Relaxed structures: Cs2GeSeTe

Films of Cs2GeSeTe with (010) faces were cut to different thicknesses. Each has the bulk's composition, and bare surfaces. Indices refer to the conventional cell of the ordered crystal (P21/m). The in-plane lattice was held at the bulk's, and all atoms relaxed.

The (010) surface of Cs2GeSeTe (P21/m), 4.4 Å film, relaxed in PBEsol (GPAW):
10
Lattice="10.2164 0.0008 0 -1.6941 9.333 0 0 0 15.1943" pbc="T T F"
Cs 8.859 3.485 5.752
Cs 3.554 0.801 6.18
Te 7.062 6.31 7.047
Ge 3.069 4.824 7.172
Se 6.281 2.33 7.591
Se 2.241 7.004 7.603
Ge 5.454 4.509 8.022
Te 1.461 3.024 8.147
Cs 4.969 8.533 9.014
Cs -0.336 5.848 9.442

The (010) surface of Cs2GeSeTe (P21/m), 6.6 Å film, relaxed in PBEsol (GPAW):
15
Lattice="10.2164 0.0008 0 -1.6941 9.333 0 0 0 17.3885" pbc="T T F"
Cs 3.713 1.211 6.383
Cs 8.722 2.877 6.359
Te 6.645 5.756 6.535
Se 2.4 6.948 6.642
Ge 3.368 4.854 7.034
Se 6.124 2.32 8.694
Te 1.488 3.261 8.694
Ge 5.592 4.696 8.694
Cs -0.388 6.512 8.694
Cs 4.913 8.182 8.694
Ge 3.368 4.854 10.354
Se 2.4 6.948 10.747
Te 6.645 5.756 10.854
Cs 3.713 1.211 11.006
Cs 8.722 2.877 11.03

The (010) surface of Cs2GeSeTe (P21/m), 8.8 Å film, relaxed in PBEsol (GPAW):
20
Lattice="10.2164 0.0008 0 -1.6941 9.333 0 0 0 19.5828" pbc="T T F"
Cs 9.444 4.03 5.989
Cs 3.793 1.46 6.199
Te 7.259 6.74 6.674
Ge 3.387 5.196 7.008
Se 2.425 7.391 7.103
Se 6.599 2.814 7.596
Ge 5.8 5.045 8.023
Cs 5.06 8.62 8.818
Te 2.001 3.676 8.895
Cs -0.186 6.675 9.209
Cs 8.709 2.659 10.373
Te 6.522 5.658 10.687
Cs 3.462 0.714 10.765
Ge 2.722 4.289 11.559
Se 1.924 6.519 11.987
Se 6.097 1.943 12.479
Ge 5.135 4.138 12.574
Te 1.263 2.593 12.909
Cs 4.729 7.874 13.384
Cs -0.922 5.304 13.594
